Relaxed structures from a DFT study of AlEt3 adsorbed on Mo(110), with half a layer of O in threefold hollows (2×1)

They can include metastable forms and reference structures, such as a clean host or a free molecule. Learned potentials proposed many of the starting structures, and made any amorphous part.

A slab (AlC6H15Mo64O8), relaxed in r2SCAN+rVV10 with the first 32 atoms held:
94
Lattice="10.8912 0 0 -3.6304 10.2683 0 0 0 29" pbc="T T F"
Mo 0.908 1.284 5
Mo 3.63 1.284 5
Mo 6.353 1.284 5
Mo 9.076 1.284 5
Mo 0 3.851 5
Mo 2.723 3.851 5
Mo 5.446 3.851 5
Mo 8.168 3.851 5
Mo -0.908 6.418 5
Mo 1.815 6.418 5
Mo 4.538 6.418 5
Mo 7.261 6.418 5
Mo -1.815 8.985 5
Mo 0.908 8.985 5
Mo 3.63 8.985 5
Mo 6.353 8.985 5
Mo 0 0 7.223
Mo 2.723 0 7.223
Mo 5.446 0 7.223
Mo 8.168 0 7.223
Mo -0.908 2.567 7.223
Mo 1.815 2.567 7.223
Mo 4.538 2.567 7.223
Mo 7.261 2.567 7.223
Mo -1.815 5.134 7.223
Mo 0.908 5.134 7.223
Mo 3.63 5.134 7.223
Mo 6.353 5.134 7.223
Mo -2.723 7.701 7.223
Mo 0 7.701 7.223
Mo 2.723 7.701 7.223
Mo 5.446 7.701 7.223
Mo 3.614 1.291 9.422
Mo 9.054 1.312 9.416
Mo 2.709 3.866 9.439
Mo 8.138 3.87 9.429
Mo 7.241 6.433 9.42
Mo 0.91 8.985 9.441
Mo 6.345 9.015 9.405
Mo 0.907 1.292 9.477
Mo 6.34 1.296 9.481
Mo -0.008 3.86 9.476
Mo 5.426 3.871 9.497
Mo -0.912 6.422 9.478
Mo 1.819 6.43 9.458
Mo 4.52 6.438 9.505
Mo -1.818 8.989 9.476
Mo 3.628 8.997 9.48
Mo 5.348 0.071 11.613
Mo 10.79 0.083 11.611
Mo 4.429 2.611 11.628
Mo 9.85 2.64 11.619
Mo 8.924 5.215 11.629
Mo 5.483 7.713 11.639
Mo 8.054 7.791 11.618
Mo 1.806 2.506 11.665
Mo 7.262 2.55 11.696
Mo 0.883 5.076 11.678
Mo 3.442 5.118 11.734
Mo 6.353 5.117 11.702
Mo -0.01 7.652 11.672
Mo -0.882 10.227 11.691
Mo 4.557 10.257 11.663
Mo 2.6 7.72 11.783
O 1.305 0.89 12.806
O 6.76 0.91 12.803
O 0.378 3.445 12.799
O 5.831 3.485 12.821
O -0.526 6.013 12.807
O -1.408 8.601 12.809
O 4.192 8.683 12.836
O 4.992 6.155 12.897
H 1.52 8.002 13.46
H 3.09 3.713 13.557
Al 3.846 6.381 14.344
C 2.143 7.549 14.302
C 3.257 4.438 14.39
H 1.401 6.837 14.686
H 4.191 4.041 14.816
H 6.933 6.576 14.847
H 1.142 4.598 14.924
H 3.071 9.432 14.901
C 2.321 8.729 15.264
C 2.088 4.288 15.369
H 1.381 9.275 15.399
H 6.339 5.103 15.595
H 1.962 3.253 15.699
C 6.398 6.189 15.721
C 5.013 6.835 15.86
H 5.118 7.924 15.933
H 2.642 8.378 16.247
H 2.246 4.898 16.264
H 7.035 6.377 16.591
H 4.546 6.522 16.802

A slab (AlC6H15Mo64O8), relaxed in r2SCAN+rVV10 with the first 32 atoms held:
94
Lattice="10.8912 0 0 -3.6304 10.2683 0 0 0 29" pbc="T T F"
Mo 0.908 1.284 5
Mo 3.63 1.284 5
Mo 6.353 1.284 5
Mo 9.076 1.284 5
Mo 0 3.851 5
Mo 2.723 3.851 5
Mo 5.446 3.851 5
Mo 8.168 3.851 5
Mo -0.908 6.418 5
Mo 1.815 6.418 5
Mo 4.538 6.418 5
Mo 7.261 6.418 5
Mo -1.815 8.985 5
Mo 0.908 8.985 5
Mo 3.63 8.985 5
Mo 6.353 8.985 5
Mo 0 0 7.223
Mo 2.723 0 7.223
Mo 5.446 0 7.223
Mo 8.168 0 7.223
Mo -0.908 2.567 7.223
Mo 1.815 2.567 7.223
Mo 4.538 2.567 7.223
Mo 7.261 2.567 7.223
Mo -1.815 5.134 7.223
Mo 0.908 5.134 7.223
Mo 3.63 5.134 7.223
Mo 6.353 5.134 7.223
Mo -2.723 7.701 7.223
Mo 0 7.701 7.223
Mo 2.723 7.701 7.223
Mo 5.446 7.701 7.223
Mo 3.615 1.299 9.429
Mo 9.054 1.294 9.428
Mo 2.703 3.872 9.445
Mo 8.15 3.866 9.422
Mo 1.807 6.422 9.445
Mo 7.248 6.43 9.427
Mo 0.887 9.003 9.415
Mo 6.337 9.007 9.425
Mo 0.905 1.295 9.483
Mo 6.348 1.293 9.484
Mo -0.006 3.852 9.486
Mo 5.427 3.869 9.495
Mo -0.904 6.418 9.484
Mo 4.54 6.426 9.489
Mo -1.82 8.993 9.48
Mo 3.625 8.994 9.474
Mo 5.34 0.073 11.634
Mo 10.779 0.07 11.628
Mo 9.843 2.644 11.612
Mo 4.415 2.651 11.641
Mo 8.963 5.206 11.64
Mo 2.62 7.824 11.59
Mo 8.067 7.785 11.621
Mo 1.815 2.522 11.679
Mo 7.281 2.53 11.691
Mo 0.936 5.123 11.737
Mo 6.381 5.105 11.687
Mo 3.547 5.184 11.709
Mo 0.016 7.678 11.682
Mo 5.472 7.669 11.686
Mo -0.886 10.237 11.687
Mo 4.556 10.236 11.699
O 1.306 0.895 12.798
O 6.739 0.908 12.815
O 5.866 3.479 12.813
O -0.508 6.074 12.812
O 5.017 6.072 12.837
O -1.407 8.619 12.804
O 4.044 8.606 12.809
O 0.381 3.409 12.927
H 2.284 5.949 13.234
H 8.625 4.455 14.003
H 3.209 4.555 13.965
C 2.346 5.23 14.124
H 3.417 2.027 14.184
Al 0.85 3.929 14.668
H 8.706 3.09 15.104
C 8.796 4.182 15.064
H 3.588 6.755 15.098
C 3.251 2.178 15.265
C 2.661 6.202 15.268
H 1.198 1.52 15.396
H 1.849 6.921 15.397
H -0.73 5.781 15.513
C 1.777 2.433 15.584
H 3.891 3.015 15.557
H 7.94 4.6 15.603
C -0.744 4.687 15.563
H 3.65 1.282 15.752
H 2.764 5.65 16.207
H -0.656 4.437 16.629
H 1.676 2.618 16.662

A slab (AlC6H15Mo64O8), relaxed in r2SCAN+rVV10 with the first 32 atoms held:
94
Lattice="10.8912 0 0 -3.6304 10.2683 0 0 0 29" pbc="T T F"
Mo 0.908 1.284 5
Mo 3.63 1.284 5
Mo 6.353 1.284 5
Mo 9.076 1.284 5
Mo 0 3.851 5
Mo 2.723 3.851 5
Mo 5.446 3.851 5
Mo 8.168 3.851 5
Mo -0.908 6.418 5
Mo 1.815 6.418 5
Mo 4.538 6.418 5
Mo 7.261 6.418 5
Mo -1.815 8.985 5
Mo 0.908 8.985 5
Mo 3.63 8.985 5
Mo 6.353 8.985 5
Mo 0 0 7.223
Mo 2.723 0 7.223
Mo 5.446 0 7.223
Mo 8.168 0 7.223
Mo -0.908 2.567 7.223
Mo 1.815 2.567 7.223
Mo 4.538 2.567 7.223
Mo 7.261 2.567 7.223
Mo -1.815 5.134 7.223
Mo 0.908 5.134 7.223
Mo 3.63 5.134 7.223
Mo 6.353 5.134 7.223
Mo -2.723 7.701 7.223
Mo 0 7.701 7.223
Mo 2.723 7.701 7.223
Mo 5.446 7.701 7.223
Mo 3.601 1.302 9.427
Mo 9.06 1.296 9.436
Mo 2.701 3.866 9.422
Mo 1.807 6.444 9.408
Mo 7.269 6.416 9.445
Mo 0.888 9.013 9.415
Mo 6.335 8.992 9.421
Mo 0.892 1.3 9.492
Mo 6.346 1.292 9.476
Mo -0.021 3.872 9.51
Mo 5.441 3.856 9.478
Mo 8.168 3.866 9.456
Mo -0.91 6.427 9.485
Mo 4.534 6.423 9.474
Mo -1.827 8.998 9.479
Mo 3.631 8.994 9.48
Mo 10.787 0.038 11.624
Mo 5.316 0.076 11.62
Mo 4.385 2.643 11.626
Mo 3.514 5.226 11.62
Mo 2.626 7.784 11.612
Mo 8.071 7.776 11.608
Mo 1.815 2.547 11.702
Mo 7.236 2.511 11.68
Mo 9.797 2.574 11.683
Mo 0.945 5.144 11.65
Mo 6.349 5.081 11.668
Mo 0.024 7.694 11.656
Mo 5.472 7.66 11.688
Mo 4.537 10.213 11.674
Mo -0.903 10.252 11.694
Mo 8.948 5.127 11.848
O 1.285 0.914 12.815
O 6.733 0.886 12.803
O 5.813 3.45 12.801
O 4.955 6.032 12.808
O -0.334 6.139 12.833
O -1.402 8.611 12.798
O 4.031 8.595 12.806
O 0.446 3.565 12.911
H 9.52 1.242 13.526
H 8.009 5.689 13.566
C 8.63 5.084 14.302
Al -0.662 3.738 14.392
C 9.511 1.858 14.468
H 8.45 1.846 14.736
H 2.053 5.276 14.665
H 6.998 3.713 14.81
H -1.697 5.899 14.774
H 0.5 1.015 15.215
C 7.613 4.481 15.275
H 0.853 6.416 15.253
C 10.335 1.047 15.484
C 1.411 5.516 15.524
H 9.98 0.015 15.563
H 6.942 5.251 15.669
C 0.481 4.346 15.873
H 8.117 4.028 16.135
H 1.085 3.486 16.19
H 2.079 5.779 16.348
H 10.263 1.497 16.478
H -0.128 4.609 16.747

A slab (AlC6H15Mo64O8), relaxed in r2SCAN+rVV10 with the first 32 atoms held:
94
Lattice="10.8912 0 0 -3.6304 10.2683 0 0 0 29" pbc="T T F"
Mo 0.908 1.284 5
Mo 3.63 1.284 5
Mo 6.353 1.284 5
Mo 9.076 1.284 5
Mo 0 3.851 5
Mo 2.723 3.851 5
Mo 5.446 3.851 5
Mo 8.168 3.851 5
Mo -0.908 6.418 5
Mo 1.815 6.418 5
Mo 4.538 6.418 5
Mo 7.261 6.418 5
Mo -1.815 8.985 5
Mo 0.908 8.985 5
Mo 3.63 8.985 5
Mo 6.353 8.985 5
Mo 0 0 7.223
Mo 2.723 0 7.223
Mo 5.446 0 7.223
Mo 8.168 0 7.223
Mo -0.908 2.567 7.223
Mo 1.815 2.567 7.223
Mo 4.538 2.567 7.223
Mo 7.261 2.567 7.223
Mo -1.815 5.134 7.223
Mo 0.908 5.134 7.223
Mo 3.63 5.134 7.223
Mo 6.353 5.134 7.223
Mo -2.723 7.701 7.223
Mo 0 7.701 7.223
Mo 2.723 7.701 7.223
Mo 5.446 7.701 7.223
Mo 3.61 1.3 9.441
Mo 9.057 1.296 9.422
Mo 2.706 3.861 9.438
Mo 8.152 3.865 9.426
Mo 1.796 6.434 9.42
Mo 7.242 6.434 9.427
Mo 0.893 9 9.428
Mo 6.334 8.998 9.432
Mo 0.902 1.284 9.49
Mo 6.339 1.296 9.494
Mo 0.003 3.853 9.481
Mo 5.443 3.858 9.486
Mo -0.912 6.425 9.48
Mo 4.532 6.426 9.48
Mo -1.82 8.996 9.483
Mo 3.624 8.995 9.485
Mo 10.753 0.078 11.635
Mo 4.465 2.643 11.648
Mo 9.881 2.644 11.615
Mo 3.525 5.241 11.607
Mo 8.969 5.221 11.626
Mo 2.614 7.776 11.629
Mo 8.058 7.771 11.628
Mo 5.326 0.072 11.659
Mo 7.297 2.537 11.694
Mo 1.862 2.573 11.748
Mo 0.919 5.111 11.684
Mo 6.379 5.104 11.694
Mo 0.018 7.67 11.685
Mo 5.463 7.669 11.698
Mo -0.894 10.232 11.674
Mo 4.556 10.235 11.69
O 6.774 0.921 12.813
O 0.374 3.493 12.805
O 5.882 3.486 12.822
O 4.946 6.043 12.81
O -0.502 6.052 12.808
O -1.414 8.604 12.793
O 4.024 8.61 12.813
O 1.333 0.861 12.907
H 3.143 3.347 13.375
H 9.796 0.291 13.992
H 0.778 9.763 13.976
C 2.902 2.945 14.414
Al 1.745 1.29 14.7
H 3.906 2.634 14.737
H 1.468 4.533 14.849
C 9.895 0.373 15.098
H 3.152 5.009 15.139
C 0.702 9.994 15.059
H 4.91 0.64 15.211
H -0.5 2.476 15.2
C 2.441 4.179 15.197
H -1.265 9.165 15.386
H 6.626 9.666 15.436
H 8.867 0.492 15.455
C -0.058 1.515 15.489
C -0.757 10.13 15.494
H 1.238 9.181 15.561
H 2.322 3.925 16.254
H 2.86 0.07 16.575
H 0.023 1.542 16.584

A slab (AlC6H15Mo64O8), relaxed in r2SCAN+rVV10 with the first 32 atoms held:
94
Lattice="10.8912 0 0 -3.6304 10.2683 0 0 0 29" pbc="T T F"
Mo 0.908 1.284 5
Mo 3.63 1.284 5
Mo 6.353 1.284 5
Mo 9.076 1.284 5
Mo 0 3.851 5
Mo 2.723 3.851 5
Mo 5.446 3.851 5
Mo 8.168 3.851 5
Mo -0.908 6.418 5
Mo 1.815 6.418 5
Mo 4.538 6.418 5
Mo 7.261 6.418 5
Mo -1.815 8.985 5
Mo 0.908 8.985 5
Mo 3.63 8.985 5
Mo 6.353 8.985 5
Mo 0 0 7.223
Mo 2.723 0 7.223
Mo 5.446 0 7.223
Mo 8.168 0 7.223
Mo -0.908 2.567 7.223
Mo 1.815 2.567 7.223
Mo 4.538 2.567 7.223
Mo 7.261 2.567 7.223
Mo -1.815 5.134 7.223
Mo 0.908 5.134 7.223
Mo 3.63 5.134 7.223
Mo 6.353 5.134 7.223
Mo -2.723 7.701 7.223
Mo 0 7.701 7.223
Mo 2.723 7.701 7.223
Mo 5.446 7.701 7.223
Mo 9.064 1.306 9.409
Mo 2.708 3.865 9.428
Mo 8.149 3.87 9.427
Mo 1.8 6.435 9.438
Mo 7.235 6.424 9.416
Mo 0.889 9.006 9.45
Mo 6.336 8.998 9.415
Mo 0.908 1.284 9.477
Mo 3.626 1.282 9.461
Mo 6.35 1.298 9.501
Mo -0.005 3.863 9.478
Mo 5.435 3.852 9.485
Mo -0.913 6.423 9.477
Mo 4.532 6.428 9.488
Mo -1.833 8.981 9.465
Mo 3.615 9.002 9.485
Mo 10.78 0.094 11.624
Mo 9.867 2.648 11.62
Mo 4.431 2.662 11.642
Mo 3.529 5.212 11.631
Mo 8.969 5.215 11.626
Mo 2.599 7.816 11.643
Mo 8.047 7.792 11.599
Mo 4.548 10.254 11.602
Mo 1.806 2.55 11.666
Mo 7.282 2.502 11.696
Mo 0.938 5.11 11.699
Mo 6.38 5.107 11.685
Mo 0.008 7.661 11.695
Mo 5.465 7.679 11.696
Mo -0.889 10.258 11.726
Mo 5.303 0.036 11.77
O 1.294 0.937 12.809
O 0.392 3.486 12.801
O 5.928 3.496 12.81
O -0.512 6.034 12.807
O 4.947 6.047 12.807
O -1.452 8.54 12.812
O 4.11 8.646 12.948
O 6.894 0.801 13.034
C 4.097 0.358 13.694
H 3.628 2.512 13.859
H -0.495 10.148 13.929
H 1.166 9.909 14.144
C 4.146 1.697 14.414
Al 3.914 9.869 14.356
H 6.46 9.956 14.38
H 9.466 1.308 14.545
H 5.163 2.04 14.6
C 9.319 0.279 14.903
H 2.009 8.354 15.214
H 3.604 1.659 15.364
C 2.78 8.977 15.687
H 3.502 8.242 16.082
C 9.606 0.219 16.411
H 5.037 0.185 16.529
H 10.626 0.535 16.648
H 5.849 9.476 16.806
C 2.184 9.761 16.86
H 8.928 0.869 16.97
H 6.573 0.087 17.373
H 1.73 9.104 17.607

A slab (AlC6H15Mo64O8), relaxed in r2SCAN+rVV10 with the first 32 atoms held:
94
Lattice="10.8912 0 0 -3.6304 10.2683 0 0 0 29" pbc="T T F"
Mo 0.908 1.284 5
Mo 3.63 1.284 5
Mo 6.353 1.284 5
Mo 9.076 1.284 5
Mo 0 3.851 5
Mo 2.723 3.851 5
Mo 5.446 3.851 5
Mo 8.168 3.851 5
Mo -0.908 6.418 5
Mo 1.815 6.418 5
Mo 4.538 6.418 5
Mo 7.261 6.418 5
Mo -1.815 8.985 5
Mo 0.908 8.985 5
Mo 3.63 8.985 5
Mo 6.353 8.985 5
Mo 0 0 7.223
Mo 2.723 0 7.223
Mo 5.446 0 7.223
Mo 8.168 0 7.223
Mo -0.908 2.567 7.223
Mo 1.815 2.567 7.223
Mo 4.538 2.567 7.223
Mo 7.261 2.567 7.223
Mo -1.815 5.134 7.223
Mo 0.908 5.134 7.223
Mo 3.63 5.134 7.223
Mo 6.353 5.134 7.223
Mo -2.723 7.701 7.223
Mo 0 7.701 7.223
Mo 2.723 7.701 7.223
Mo 5.446 7.701 7.223
Mo 3.609 1.298 9.419
Mo 9.062 1.298 9.429
Mo 2.705 3.872 9.415
Mo 8.152 3.879 9.444
Mo 1.803 6.435 9.424
Mo 0.892 9.005 9.422
Mo 6.332 8.998 9.427
Mo 0.901 1.291 9.479
Mo 6.354 1.289 9.479
Mo 5.428 3.849 9.474
Mo -0.01 3.87 9.485
Mo -0.902 6.429 9.492
Mo 4.541 6.418 9.486
Mo 7.253 6.417 9.464
Mo -1.827 8.989 9.479
Mo 3.626 8.998 9.488
Mo 5.317 0.077 11.611
Mo 10.777 0.063 11.628
Mo 7.265 2.536 11.632
Mo 4.405 2.672 11.589
Mo 9.861 2.669 11.636
Mo 3.541 5.223 11.623
Mo 2.615 7.785 11.626
Mo 8.049 7.799 11.632
Mo 1.827 2.537 11.675
Mo 0.927 5.115 11.681
Mo 0.027 7.663 11.673
Mo 5.442 7.672 11.689
Mo -0.881 10.245 11.673
Mo 4.563 10.252 11.715
Mo 6.402 5.11 11.784
Mo 8.959 5.16 11.764
O 1.301 0.903 12.796
O 0.428 3.484 12.81
O -0.428 6.077 12.845
O 4.939 6.058 12.839
O -1.371 8.639 12.786
O 4.034 8.625 12.815
O 6.749 0.91 12.942
O 5.87 3.311 12.984
C 7.829 5.45 13.728
H 6.883 4.967 14.004
H 8.577 4.713 14.073
H 7.307 7.546 14.115
Al 6.116 2.014 14.315
H 9.346 2.568 14.336
H 3.525 1.698 14.362
H 0.855 9.584 14.375
C 7.941 6.741 14.527
H -1.929 7.112 14.564
H 9.058 0.909 14.839
C 4.371 1.418 15.003
C 8.995 1.95 15.173
C 0.694 10.177 15.286
C 7.572 2.324 15.598
H 7.582 6.594 15.551
H -0.267 9.855 15.696
H 4.199 1.965 15.941
H 9.732 2.08 15.972
H 7.551 3.36 15.957
H 1.474 9.874 15.991
H 7.298 1.724 16.478

A slab (AlC6H15Mo64O8), relaxed in r2SCAN+rVV10 with the first 32 atoms held:
94
Lattice="10.8912 0 0 -3.6304 10.2683 0 0 0 29" pbc="T T F"
Mo 0.908 1.284 5
Mo 3.63 1.284 5
Mo 6.353 1.284 5
Mo 9.076 1.284 5
Mo 0 3.851 5
Mo 2.723 3.851 5
Mo 5.446 3.851 5
Mo 8.168 3.851 5
Mo -0.908 6.418 5
Mo 1.815 6.418 5
Mo 4.538 6.418 5
Mo 7.261 6.418 5
Mo -1.815 8.985 5
Mo 0.908 8.985 5
Mo 3.63 8.985 5
Mo 6.353 8.985 5
Mo 0 0 7.223
Mo 2.723 0 7.223
Mo 5.446 0 7.223
Mo 8.168 0 7.223
Mo -0.908 2.567 7.223
Mo 1.815 2.567 7.223
Mo 4.538 2.567 7.223
Mo 7.261 2.567 7.223
Mo -1.815 5.134 7.223
Mo 0.908 5.134 7.223
Mo 3.63 5.134 7.223
Mo 6.353 5.134 7.223
Mo -2.723 7.701 7.223
Mo 0 7.701 7.223
Mo 2.723 7.701 7.223
Mo 5.446 7.701 7.223
Mo 3.61 1.292 9.425
Mo 9.061 1.3 9.431
Mo 2.709 3.859 9.422
Mo 1.803 6.435 9.422
Mo 0.888 9.013 9.418
Mo 6.337 9.005 9.41
Mo 0.903 1.288 9.484
Mo 6.35 1.292 9.482
Mo -0.011 3.87 9.48
Mo 5.429 3.854 9.482
Mo 8.145 3.875 9.454
Mo -0.9 6.426 9.487
Mo 4.542 6.416 9.485
Mo 7.257 6.409 9.459
Mo -1.824 8.991 9.476
Mo 3.623 8.999 9.481
Mo 5.341 0.08 11.631
Mo 10.789 0.057 11.645
Mo 4.428 2.674 11.623
Mo 9.865 2.652 11.615
Mo 3.517 5.219 11.626
Mo 5.468 7.695 11.627
Mo 2.587 7.797 11.586
Mo 8.056 7.823 11.612
Mo 1.833 2.528 11.686
Mo 7.247 2.531 11.692
Mo 0.93 5.104 11.677
Mo 0.016 7.66 11.671
Mo -0.882 10.244 11.691
Mo 4.561 10.234 11.698
Mo 8.952 5.141 11.769
Mo 6.407 5.155 11.789
O 1.293 0.905 12.811
O 6.773 0.898 12.819
O 5.828 3.449 12.836
O 0.414 3.472 12.8
O -0.413 6.064 12.837
O -1.387 8.612 12.808
O 4.081 8.55 12.934
O 4.891 6.107 12.962
C 7.9 5.411 13.749
H 6.827 5.486 13.985
H 8.305 6.381 14.057
H 2.586 4.716 14.246
Al 4.359 7.322 14.308
H 7.985 3.34 14.452
H -1.334 4.16 14.467
H 1.8 7.147 14.502
C 8.485 4.298 14.624
H 6.808 7.979 14.753
H 5.478 10.118 14.882
C 2.645 6.746 15.081
C 2.488 5.227 15.217
C 5.88 8.014 15.338
H 1.511 4.935 15.613
H 8.348 4.549 15.682
C 5.613 9.47 15.756
H 3.254 4.792 15.864
H 2.548 7.212 16.07
H 6.075 7.4 16.226
H 6.435 9.893 16.339
H 4.705 9.563 16.359

A slab (AlC6H15Mo64O8), relaxed in rev-vdW-DF2 with the first 32 atoms held:
94
Lattice="10.9054 0 0 -3.6351 10.2817 0 0 0 29.0377" pbc="T T F"
Mo 0.909 1.286 5.007
Mo 3.635 1.286 5.007
Mo 6.361 1.286 5.007
Mo 9.088 1.286 5.007
Mo 0 3.856 5.007
Mo 2.727 3.856 5.007
Mo 5.453 3.856 5.007
Mo 8.179 3.856 5.007
Mo -0.909 6.426 5.007
Mo 1.817 6.426 5.007
Mo 4.544 6.426 5.007
Mo 7.27 6.426 5.007
Mo -1.817 8.997 5.007
Mo 0.909 8.997 5.007
Mo 3.635 8.997 5.007
Mo 6.361 8.997 5.007
Mo 0 0 7.232
Mo 2.727 0 7.232
Mo 5.453 0 7.232
Mo 8.179 0 7.232
Mo -0.909 2.57 7.232
Mo 1.817 2.57 7.232
Mo 4.544 2.57 7.232
Mo 7.27 2.57 7.232
Mo -1.817 5.141 7.232
Mo 0.909 5.141 7.232
Mo 3.635 5.141 7.232
Mo 6.361 5.141 7.232
Mo -2.727 7.711 7.232
Mo 0 7.711 7.232
Mo 2.727 7.711 7.232
Mo 5.453 7.711 7.232
Mo 3.616 1.293 9.433
Mo 9.064 1.315 9.427
Mo 2.711 3.871 9.449
Mo 8.147 3.875 9.44
Mo 7.247 6.442 9.431
Mo 6.351 9.027 9.417
Mo 0.907 1.294 9.489
Mo 6.347 1.298 9.493
Mo -0.009 3.864 9.487
Mo 5.433 3.875 9.507
Mo -0.915 6.429 9.489
Mo 1.82 6.44 9.469
Mo 4.522 6.444 9.519
Mo -1.821 9.001 9.488
Mo 0.91 8.997 9.453
Mo 3.63 9.007 9.495
Mo 5.353 0.077 11.629
Mo 10.801 0.091 11.627
Mo 4.43 2.622 11.64
Mo 9.861 2.65 11.635
Mo 8.934 5.229 11.643
Mo 8.061 7.807 11.635
Mo 1.802 2.518 11.678
Mo 7.264 2.56 11.706
Mo 0.877 5.09 11.689
Mo 3.448 5.138 11.745
Mo 6.353 5.13 11.712
Mo -0.02 7.667 11.679
Mo 5.482 7.729 11.651
Mo -0.889 10.247 11.702
Mo 4.556 10.277 11.674
Mo 2.602 7.733 11.805
O 1.312 0.896 12.83
O 6.772 0.916 12.828
O 0.382 3.455 12.824
O 5.843 3.492 12.843
O -0.525 6.027 12.831
O -1.408 8.616 12.833
O 5.005 6.163 12.921
O 4.198 8.7 12.861
H 1.512 8.013 13.482
H 3.079 3.721 13.596
C 2.137 7.562 14.335
C 3.265 4.428 14.449
Al 3.844 6.383 14.386
H 1.391 6.84 14.716
H 4.21 4.02 14.858
H 6.944 6.426 14.942
H 3.057 9.461 14.937
H 1.144 4.586 15.006
C 2.305 8.747 15.298
C 2.103 4.269 15.44
H 1.354 9.292 15.428
H 1.98 3.22 15.758
H 6.265 5.045 15.816
C 6.375 6.142 15.844
C 5.017 6.86 15.904
H 5.169 7.954 15.911
H 2.623 8.399 16.291
H 2.272 4.868 16.351
H 7.012 6.38 16.711
H 4.505 6.624 16.855

A slab (AlC6H15Mo64O8), relaxed in vdW-DF2 with the first 32 atoms held:
94
Lattice="11.1831 0 0 -3.7277 10.5435 0 0 0 29.7772" pbc="T T F"
Mo 0.932 1.318 5.134
Mo 3.727 1.318 5.134
Mo 6.523 1.318 5.134
Mo 9.319 1.318 5.134
Mo 0 3.954 5.134
Mo 2.796 3.954 5.134
Mo 5.592 3.954 5.134
Mo 8.387 3.954 5.134
Mo -0.932 6.59 5.134
Mo 1.864 6.59 5.134
Mo 4.66 6.59 5.134
Mo 7.456 6.59 5.134
Mo -1.864 9.226 5.134
Mo 0.932 9.226 5.134
Mo 3.727 9.226 5.134
Mo 6.523 9.226 5.134
Mo 0 0 7.417
Mo 2.796 0 7.417
Mo 5.592 0 7.417
Mo 8.387 0 7.417
Mo -0.932 2.636 7.417
Mo 1.864 2.636 7.417
Mo 4.66 2.636 7.417
Mo 7.456 2.636 7.417
Mo -1.864 5.272 7.417
Mo 0.932 5.272 7.417
Mo 3.727 5.272 7.417
Mo 6.523 5.272 7.417
Mo -2.796 7.907 7.417
Mo 0 7.907 7.417
Mo 2.796 7.907 7.417
Mo 5.592 7.907 7.417
Mo 0.93 1.325 9.739
Mo 3.709 1.333 9.684
Mo 6.521 1.327 9.736
Mo 9.301 1.341 9.673
Mo -0.002 3.962 9.738
Mo 2.774 3.963 9.678
Mo 5.585 3.966 9.746
Mo 8.362 3.974 9.684
Mo -0.935 6.598 9.738
Mo 1.844 6.611 9.684
Mo 4.659 6.601 9.748
Mo 7.432 6.607 9.683
Mo -1.865 9.232 9.741
Mo 0.919 9.239 9.688
Mo 3.724 9.233 9.736
Mo 6.508 9.245 9.676
Mo 5.464 0.081 11.943
Mo 11.058 0.087 11.936
Mo 10.121 2.718 11.941
Mo 3.576 5.342 11.916
Mo 9.171 5.362 11.942
Mo 1.897 2.588 12.015
Mo 7.487 2.604 12.006
Mo 4.531 2.711 11.952
Mo 0.96 5.222 12.004
Mo 6.542 5.244 12.029
Mo 0.021 7.862 12.007
Mo 5.618 7.868 11.996
Mo 2.648 7.965 11.988
Mo 8.247 7.99 11.952
Mo -0.894 10.499 12.017
Mo 4.699 10.516 11.991
O 1.342 0.923 13.13
O 6.942 0.931 13.118
O 0.405 3.557 13.127
O 6.006 3.559 13.125
O -0.524 6.186 13.123
O -1.456 8.83 13.132
O 4.196 8.884 13.113
O 5.045 6.184 13.261
H 2.416 7.355 14.181
H 7.804 6.398 14.867
Al 4.631 6.341 15.194
C 2.759 7.165 15.233
H 6.201 8.406 15.23
H 3.844 3.872 15.294
H 2.031 6.425 15.596
H 3.26 9.264 15.637
H 5.542 3.951 15.722
C 6.148 7.491 15.839
C 4.579 4.449 15.878
C 7.531 6.79 15.858
C 2.611 8.479 16.035
H 1.583 8.859 16.038
H 8.344 7.46 16.158
H 7.537 5.936 16.541
H 5.912 7.84 16.854
H 2.896 8.319 17.079
C 4.195 4.402 17.38
H 3.218 4.862 17.563
H 4.144 3.378 17.763
H 4.926 4.938 17.995
